Relaxed structures: amorphous Ge44S39Te17

A learned potential made each cell by melting and quenching, and DFT then relaxed it at 0 K.

A cell of the glass, with its volume free (Ge44S39Te17), relaxed in r2SCAN+rVV10:
100
Lattice="13.8851 0 0 0 13.8851 0 0 0 13.8851" pbc="T T T"
Ge 10.348 0.042 0.223
S 12.216 12.671 0.189
Te 6.959 10.906 0.345
S 3.77 8.532 0.371
S 1.334 5.056 0.46
S 1.131 1.526 0.625
S 7.086 2.1 0.621
S 10.913 2.177 0.647
Ge 8.946 3.32 0.618
Ge 2.585 13.511 0.668
S 7.248 7.338 1.094
Te 13.861 8.474 1.077
Ge 2.711 3.248 1.21
Ge 2.157 10.019 1.317
Ge 5.69 8.966 1.464
Ge 10.16 9.784 2.042
S 9.048 13.447 2.029
Ge 0.82 6.298 2.246
S 4.585 0.951 2.35
S 9.174 4.596 2.438
Ge 6.203 2.52 2.641
Ge 13.833 1.224 2.736
S 5.352 4.583 2.691
Ge 7.285 5.797 2.705
Ge 7.109 12.108 2.749
S 13.262 4.952 3.35
Te 11.898 11.574 3.355
Te 1.519 12.866 3.372
S 10.826 7.923 3.536
Ge 2.672 8.972 3.546
S 2.498 6.704 3.697
S 8.486 10.319 3.681
Ge 9.618 1.081 3.89
Te 5.18 9.522 3.95
Ge 3.291 0.699 4.207
Ge 12.974 9.032 4.223
S 7.314 1.961 4.463
Te 1.704 2.784 4.493
Ge 13.063 6.499 5.043
Ge 9.978 11.398 5.112
Te 7.355 6.536 5.188
S 12.454 0.414 5.416
Ge 9.662 7.78 5.531
S 1.776 9.896 5.465
S 9.003 13.348 5.515
S 4.615 13.787 5.771
Ge 0.125 1.598 6.424
Ge 7.374 3.533 6.605
Te 11.009 5.782 6.668
S 12.352 9.325 6.711
S 4.923 3.652 6.847
Ge 10.946 1.631 6.888
Te 6.911 11.026 6.967
Ge 10.012 9.782 7.083
Te 0.872 6.13 7.169
Ge 2.017 8.512 7.208
Ge 4.702 1.41 7.462
Te 4.461 7.605 7.53
S 1.302 0.105 7.601
S 12.827 3.03 7.567
Ge 13.682 11.117 7.942
Te 7.158 1.215 8.243
Ge 12.57 7.413 8.422
S 11.202 13.696 8.449
S 7.805 7.646 8.567
Ge 6.261 9.212 8.682
Ge 2.646 1.371 8.89
S 3.993 12.29 8.949
Ge 8.104 12.472 8.893
S 1.216 9.533 8.979
S 2.019 3.463 9.111
Ge 5.067 3.724 9.418
S 7.327 4.561 9.44
Ge 9.745 10.588 9.733
S 10.131 2.958 9.843
Ge 4.182 6.054 9.803
Ge 12.208 10.993 10.131
Ge 5.93 12.069 10.161
Ge 10.899 0.956 10.303
S 11.042 6.27 10.489
Ge 3.159 13.568 10.609
Ge 7.793 6.577 10.73
S 5.745 9.881 10.739
Ge 8.03 2.807 10.943
Te 1.91 6.517 11.057
S 12.844 1.099 11.387
Ge 1.382 3.738 11.385
S 5.482 6.884 11.41
S 9.211 9.264 11.499
S 12.875 9.327 11.564
Ge 12.839 12.778 11.832
Te 9.14 13.5 11.831
Ge 11.059 8.064 11.86
Te 5.253 13.73 12.114
Te 1.515 12.138 12.17
Ge 11.265 4.99 12.494
Te 3.849 3.165 12.557
S 8.794 4.563 12.676
Ge 3.63 5.981 13.195
S 11.004 6.99 13.779

A cell of the glass, with its volume free (Ge44S39Te17), relaxed in r2SCAN+rVV10:
100
Lattice="13.8459 0 0 0 13.8459 0 0 0 13.8459" pbc="T T T"
Ge 13.462 3.353 0.112
Te 2.851 5.271 0.166
Te 3.074 11.062 0.206
Te 8.804 9.827 0.332
S 6.041 12.819 0.543
Ge 12.06 8.102 0.703
Ge 5.082 3.875 0.828
S 0.487 8.177 0.808
Ge 7.935 0.096 0.895
Ge 6.898 8.046 0.869
Te 11.3 5.603 1.281
Ge 2.288 0.689 1.447
Te 12.094 11.811 1.43
S 7.777 2.188 1.519
S 7.431 6.063 1.722
Ge 1.19 5.293 2.304
S 5.783 9.409 2.25
Ge 10.77 9.63 2.28
Te 11.794 1.779 2.671
S 8.561 12.932 2.852
Te 3.55 6.505 3.022
Ge 10.845 13.259 3.135
Te 1.718 2.727 3.256
Ge 4.307 3.323 3.371
Ge 7.778 1.473 3.798
Ge 10.998 5.577 3.854
S 1.349 9.456 3.895
Ge 7.46 6.444 3.955
Te 5.104 0.772 4.116
Ge 6.27 8.629 4.32
S 9.545 7.105 4.567
Te 10.531 3.131 4.77
S 7.089 4.388 4.764
Ge 2.776 8.013 4.922
S 12.898 5.925 5.024
S 7.958 9.969 4.969
S 1.353 12.999 5.018
S 12.389 10.602 5.516
Ge 0.796 10.901 5.467
Ge 11.31 12.556 5.526
Ge 4.884 4.443 5.605
S 4.57 9.214 5.634
Ge 5.328 2.057 6.519
Ge 13.504 7.832 6.539
S 1.779 6.869 6.562
S 12.236 0.321 6.771
Ge 12.426 4.343 6.941
S 5.719 11.877 6.948
S 1.404 1.936 7.01
Ge 0.615 13.684 7.04
S 7.005 6.979 7.083
Ge 7.557 10.57 7.093
S 7.424 1.37 7.242
S 1.757 10.289 7.383
Te 9.722 4.865 7.507
S 10.275 8.834 7.519
Te 9.491 12.336 7.456
Ge 4.756 6.394 7.574
S 4.26 0.836 8.123
Ge 6.192 13.598 8.251
Ge 7.111 8.587 8.619
Ge 11.278 10.556 8.748
Ge 10.43 7.043 8.844
S 1.706 4.735 8.874
Te 12.978 6.489 8.939
Ge 1.127 11.878 8.92
Ge 0.963 2.697 9.052
S 4.923 8.747 9.073
Te 5.402 4.358 9.26
Ge 8.071 3.455 9.357
S 12.587 2.477 9.47
S 3.282 12.007 9.934
S 9.703 1.251 10.037
S 7.03 12.556 10.091
Ge 13.653 10.02 10.164
Ge 8.559 7.451 10.466
S 10.04 10.838 10.736
S 2.175 1.92 10.764
Ge 11.942 4.358 10.974
Te 2.065 8.402 10.987
Ge 4.379 9.911 11.028
Ge 2.411 4.371 11.232
Ge 8.156 0.275 11.275
Ge 11.732 0.948 11.361
Ge 0.76 0.14 11.697
Te 8.563 5.097 11.663
S 6.532 1.691 11.89
Ge 9.838 8.961 11.897
Ge 5.799 4.892 12.013
S 0.152 4.749 12.071
Ge 2.962 12.837 12.055
S 11.736 7.837 12.306
S 13.468 11.07 12.268
Te 5.728 7.648 12.444
S 11.388 2.782 12.815
Ge 5.005 0.294 12.866
Ge 1.139 9.658 13.099
S 9.317 13.37 13.055
S 0.399 0.974 13.837
S 3.798 1.961 13.831

A cell of the glass, with its volume free (Ge44S39Te17), relaxed in r2SCAN+rVV10:
100
Lattice="14.0558 0 0 0 14.0558 0 0 0 14.0558" pbc="T T T"
Te 4.009 6.764 0.399
Ge 14.027 6.95 0.466
Ge 2.017 3.159 0.966
S 10.478 7.914 1.118
S 11.812 0.65 1.202
Ge 11.825 6.089 1.225
Ge 7.228 10.478 1.254
Ge 1.871 5.634 1.384
Te 0.043 9.227 1.742
Ge 13.983 0.464 1.803
S 6.936 8.272 1.871
Te 7.933 4.772 1.957
Ge 5.3 5.227 2.093
Te 4.451 2.788 2.291
Ge 3.483 10.09 2.271
Te 5.417 11.983 2.294
Te 9.335 11.499 2.394
Te 0.262 2.701 3.087
S 0.177 12.726 3.085
Ge 10.557 7.785 3.392
S 11.639 5.782 3.456
Ge 8.042 6.96 3.562
Ge 5.357 8.916 3.561
S 3.344 0.242 3.657
Te 1.984 5.976 3.97
Ge 1.067 8.505 4.069
Ge 11.859 9.866 4.216
Ge 2.687 2.28 4.479
Te 5.471 6.363 4.542
Ge 8.155 11.287 4.771
Ge 1.681 13.236 4.834
Te 2.664 10.484 4.871
S 11.359 13.913 5.037
S 6.86 9.481 5.209
Te 7.758 1.465 5.279
S 13.406 8.608 5.588
Te 6.834 13.131 6.11
Ge 10.119 1.17 6.361
Te 10.167 10.414 6.364
S 11.284 3.067 6.528
Ge 13.645 6.24 6.596
Ge 1.826 1.38 6.89
Ge 0.108 12.245 6.918
Te 10.053 6.348 6.992
Ge 11.588 12.668 6.951
S 0.635 3.346 7.178
S 1.976 6.693 7.168
S 4.278 3.798 7.55
Ge 2.273 4.612 7.996
S 10.255 14.03 8.233
Te 0.966 10.158 8.343
Ge 3.935 1.682 8.359
Ge 10.598 4.197 8.362
S 0.549 14.016 8.409
S 4.652 8.974 8.799
S 13.163 6.777 8.893
S 3.774 12.414 8.865
S 8.623 3.357 9.043
Ge 12.245 8.945 8.983
S 8.096 9.245 8.951
S 6.268 6.036 9.144
Ge 9.919 7.904 9.149
Ge 1.389 7.209 9.703
S 12.167 3.62 9.92
Ge 6.428 8.126 9.854
S 7.836 12.535 10.12
Ge 2.139 13.416 10.102
S 2.043 4.993 10.169
Ge 4.383 10.697 10.184
S 11.42 11.737 10.168
Ge 7.914 5.084 10.285
S 6.747 1.588 10.572
Ge 2.483 1.848 10.661
Ge 1.056 11.283 10.704
S 9.619 6.395 10.848
Ge 6.212 11.736 11.421
Ge 9.55 11.889 11.386
S 12.701 0.568 11.531
S 12.354 8.705 11.507
Ge 12.907 10.914 11.676
Ge 12.47 4.852 11.812
Ge 13.976 6.991 11.984
S 6.257 8.139 12.135
Te 2.746 9.968 12.134
Ge 8.362 2.277 12.172
Ge 0.498 1.61 12.288
S 7.126 4.489 12.294
Ge 5.585 1.122 12.367
S 9.406 9.904 12.381
S 3.75 2.38 12.487
S 4.789 13.084 12.505
Ge 7.243 10.058 12.85
S 9.611 13.536 12.9
S 0.018 3.669 13.075
Ge 11.804 13.654 13.324
Ge 8.534 6.055 13.542
Te 10.654 4.229 13.759
S 12.507 11.565 13.757
S 1.24 0.272 14.02
S 7.012 1.526 13.987

A cell of the glass, with its volume free (Ge44S39Te17), relaxed in r2SCAN+rVV10:
100
Lattice="13.9246 0 0 0 13.9246 0 0 0 13.9246" pbc="T T T"
Ge 11.382 4.702 0.045
Te 8.413 4.922 0.064
Ge 5.31 5.864 0.137
S 0.838 1.535 0.157
S 11.346 7.195 0.521
Ge 1.972 3.458 0.624
S 3.965 13.579 0.814
Ge 7.189 9.154 0.875
S 3.306 6.795 1.027
Ge 9.05 7.308 1.047
Ge 1.766 10.595 1.037
S 7.994 12.646 0.953
Te 0.131 5.193 1.174
Te 11.29 0.966 1.434
S 0.546 8.822 1.443
Ge 1.905 0.173 1.545
S 3.831 10.292 1.772
Te 5.84 2.563 1.918
S 0.564 12.329 1.958
S 6.099 7.674 2.465
Ge 9.521 13.265 2.469
Ge 3.416 3.052 2.616
Ge 3.645 8.187 2.94
Ge 7.251 4.556 3.094
Ge 6.386 12.086 3.232
S 9.539 7 3.265
S 2.381 1.202 3.47
S 10.92 11.845 3.525
Ge 11.729 8.508 3.815
S 7.839 10.138 3.875
S 7.922 13.723 3.983
Te 9.101 2.801 4.228
Ge 2.28 12.063 4.225
Ge 7.537 7.783 4.348
Te 3.116 4.808 4.474
S 13.358 6.958 4.689
Te 11.389 4.267 4.808
S 1.574 9.95 4.931
Ge 5.654 4.493 5.089
Ge 9.648 10.836 5.08
S 12.803 0.78 5.213
Te 4.817 12.226 5.655
S 10.803 9.119 5.849
Ge 0.564 13.324 5.816
Ge 13.878 2.723 5.873
S 4.389 8.22 6.139
Te 5.718 2.127 6.265
Ge 8.288 1.458 6.479
Ge 5.688 6.484 6.754
Ge 13.598 6.88 6.869
Ge 1.011 10.33 7.015
Te 8.59 12.052 7.096
Ge 5.082 10.099 7.249
S 13.346 11.86 7.168
Ge 11.201 4.352 7.433
S 1.215 5.363 7.363
Te 1.782 1.009 7.475
Te 7.925 7.435 7.84
S 11.625 6.472 7.993
Ge 4.14 13.724 8.051
S 0.232 8.611 8.175
S 12.759 3.007 8.29
Te 8.871 3.572 8.372
Ge 7.333 10.001 8.494
S 4.816 5.376 8.61
Te 3.004 11.042 8.689
Ge 11.039 13.115 8.839
Ge 0.071 4.913 9.405
S 5.445 2.234 9.745
S 6.649 12.745 9.708
Ge 9.555 1.381 9.855
Ge 3.146 6.58 9.877
S 10.214 11.176 9.92
Ge 6.391 6.475 10.085
S 4.818 8.307 10.105
Te 1.6 2.877 10.361
Ge 7.146 0.903 10.466
Ge 7.498 11.092 11.113
S 3.228 13.902 11.189
Ge 9.017 5.57 11.356
Te 12.728 13.491 11.4
S 9.348 7.923 11.491
Te 13.312 9.102 11.54
S 11.633 5.335 11.635
Ge 11.676 11.105 11.631
Ge 4.604 1.722 11.777
S 10.137 2.341 11.863
S 4.237 5.451 11.878
Ge 11.39 7.507 12.163
Ge 3.046 3.596 12.332
Ge 4.237 8.943 12.463
S 5.366 11.065 12.563
S 6.552 0.991 12.658
S 1.776 11.213 12.79
Ge 3.627 12.466 12.814
Ge 10.638 0.4 12.89
Ge 8.975 12.411 12.856
S 6.262 7.869 13.033
S 10.578 10.904 13.543
Ge 1.37 7.322 13.721

A cell of the glass, with its volume free (Ge44S39Te17), relaxed in r2SCAN+rVV10:
100
Lattice="13.9015 0 0 0 13.9015 0 0 0 13.9015" pbc="T T T"
S 2.076 10.702 0.004
Te 7.738 1.201 0.228
Ge 1.029 8.656 0.461
S 1.312 3.599 0.578
S 9.694 11.497 0.831
Te 13.597 13.823 0.844
S 12.544 9.525 1.398
Ge 9.718 2.288 1.533
Ge 7.571 8.924 1.61
S 12.647 5.706 1.73
Te 5.103 3.68 1.842
Ge 4.271 7.548 1.902
Ge 2.826 11.479 1.941
Ge 3.373 13.885 1.851
Ge 6.81 12.758 1.972
Ge 13.296 3.523 2.071
S 9.012 4.294 2.131
Ge 2.64 3.271 2.388
S 6.401 7.015 2.799
Ge 12.636 11.502 2.756
Ge 4.413 9.864 2.99
S 5.189 0.034 3.099
S 10.418 0.841 3.059
Ge 10.87 5.335 3.074
S 2.059 1.254 3.184
S 9.981 7.446 3.236
S 6.588 10.51 3.17
S 1.089 11.332 3.475
Ge 8.412 13.857 3.794
S 1.917 4.616 4.044
Ge 3.058 6.609 3.989
Ge 9.718 10.524 4.439
S 7.566 1.824 4.822
S 1.167 7.734 4.763
Ge 12.179 4.282 4.935
S 12.09 10.3 4.961
Ge 6.461 7.339 5.112
Ge 1.74 9.843 5.108
S 3.909 10.284 5.182
Ge 9.682 7.108 5.403
S 9.433 12.634 5.518
S 13.445 13.761 5.473
S 7.973 5.769 5.837
S 4.481 6.398 5.889
S 11.725 6.445 6.05
S 5.906 12.788 6.22
Te 10.516 2.853 6.378
S 9.277 9.125 6.405
Ge 6.857 9.548 6.364
Ge 12.946 11.802 6.416
Ge 6.544 0.951 6.59
S 0.906 10.648 7.023
S 4.983 2.422 7.196
Ge 0.475 0.778 7.33
Te 0.736 3.306 7.273
Ge 3.928 8.315 7.442
Ge 7.798 12.151 7.382
S 2.453 13.68 7.632
S 8.121 0.594 8.201
Ge 12.184 3.684 8.182
S 6.128 8.345 8.21
Ge 11.004 5.92 8.33
S 11.723 12.112 8.253
Ge 3.812 1.199 8.696
Te 12.739 8.002 8.797
Ge 12.873 13.894 9.114
Te 2.797 6.662 9.354
Te 6.526 4.578 9.573
S 4.96 13.503 9.691
Ge 1.51 9.148 9.851
Te 11.627 2.032 10.104
S 3.033 2.664 10.204
Ge 6.894 0.661 10.389
Te 8.537 8.51 10.463
Te 4.089 10.19 10.808
S 10.007 4.92 10.909
Te 0.505 12.74 10.926
Ge 6.713 6.718 11.063
Ge 4.388 7.641 11.211
Ge 12.613 7.6 11.301
Ge 4.995 2.659 11.471
Ge 8.183 3.602 11.536
Te 7.353 11.995 11.491
S 10.733 13.414 11.799
S 0.334 9.004 12.036
S 13.193 5.605 12.107
Ge 10.476 8.366 12.269
Ge 1.05 1.477 12.838
Ge 11.136 5.088 12.831
Ge 12.551 12.468 12.761
Te 2.891 6.373 12.961
Te 3.575 0.562 13.216
Ge 9.028 12.981 13.18
Ge 4.705 4.469 13.256
Ge 5.117 11.143 13.263
Te 7.111 5.602 13.386
Ge 11.362 10.411 13.576
Te 11.702 2.628 13.74
S 5.873 9.028 13.829
S 10.121 6.862 13.874

A cell of the glass, with its volume free (Ge44S39Te17), relaxed in r2SCAN+rVV10:
100
Lattice="14.1181 0 0 0 14.1181 0 0 0 14.1181" pbc="T T T"
Ge 7.314 3.198 0.346
S 13.289 4.51 0.446
Te 8.339 0.609 0.473
Ge 2.727 6.159 0.461
S 13.477 10.521 0.576
Ge 11.452 3.277 0.936
S 4.407 7.45 1.027
S 9.784 4.778 1.096
Te 6.811 11.397 1.084
Ge 8.841 9.8 1.184
S 0.965 7.305 1.33
S 8.429 7.573 1.332
S 2.719 4.164 1.415
S 0.573 1.535 1.816
Ge 0.604 3.76 1.985
S 11.932 7.441 1.989
Te 2.705 12.355 1.973
Ge 12.54 9.581 2.409
Ge 3.002 8.465 2.645
S 5.99 4.746 2.891
Ge 10.312 10.529 2.993
Ge 9.929 6.758 3.151
Ge 4.344 10.634 3.179
S 13.029 12.89 3.153
Te 11.14 2.306 3.331
Ge 8.066 0.78 3.531
Ge 13.343 0.954 3.516
S 9.638 12.549 3.522
S 5.911 13.854 3.518
Ge 0.932 12.118 3.834
S 0.112 4.614 4.006
S 6.52 8.166 3.974
Te 3.202 2.013 4.122
Ge 6.985 3.147 4.195
S 3.139 6.753 4.225
Te 0.296 9.59 4.234
Ge 5.308 6.29 4.345
S 10.041 8.885 4.565
S 8.664 4.373 5.161
Ge 1.393 3.375 5.408
S 3.735 10.578 5.426
Ge 7.938 8.829 5.568
Ge 5.699 0.013 5.734
Ge 0.136 1.282 5.792
Ge 5.169 2.409 5.781
Ge 9.786 12.341 5.948
Ge 1.422 13.288 5.999
Te 7.388 11.159 6.368
S 5.425 5.76 6.541
Ge 3.793 12.578 6.471
Te 8.217 0.397 6.563
Ge 7.614 5.406 6.789
S 12.357 1.13 7.022
Ge 12.877 8.691 7.141
S 8.447 7.421 7.245
Te 2.089 7.135 7.353
Ge 2.113 4.54 7.532
Te 11.879 5.997 7.483
S 0.126 12.139 7.477
S 10.92 9.763 7.745
Ge 4.202 3.167 7.903
Ge 13.024 13.693 8.495
Te 2.674 1.179 8.607
Te 4.084 11.494 8.839
Te 8.309 4.127 8.946
S 0.709 3.769 9.138
S 13.949 9.316 9.3
Ge 13.468 5.51 9.497
S 11.26 12.761 9.546
Ge 10.144 6.419 9.585
Ge 5.907 3.191 9.744
Ge 0.917 7.395 9.661
Ge 10.53 9.017 9.78
S 8.569 10.104 10.001
Ge 4.12 13.747 10.069
Te 6.579 0.627 10.328
Te 4.971 7.933 10.327
S 13.891 0.517 10.358
Ge 11.878 0.044 11.207
Te 11.624 5.002 11.241
Ge 12.545 9.701 11.266
S 10.322 1.64 11.352
Ge 2.629 7.73 11.391
Ge 5.968 4.312 11.937
S 8.27 7.103 11.956
Ge 8.178 9.353 12.032
S 3.366 13.729 12.118
S 8.149 3.805 12.344
S 2.516 5.721 12.422
S 13.181 7.721 12.378
Ge 5.959 6.833 12.648
S 2.226 9.511 12.724
Ge 5.462 0.372 12.938
Te 5.856 10.177 12.853
S 9.873 10.074 13.318
S 5.075 2.731 13.364
S 12.003 13.717 13.4
Ge 10.607 1.383 13.583
Ge 0.403 8.776 13.791
Ge 10.243 6.832 13.965
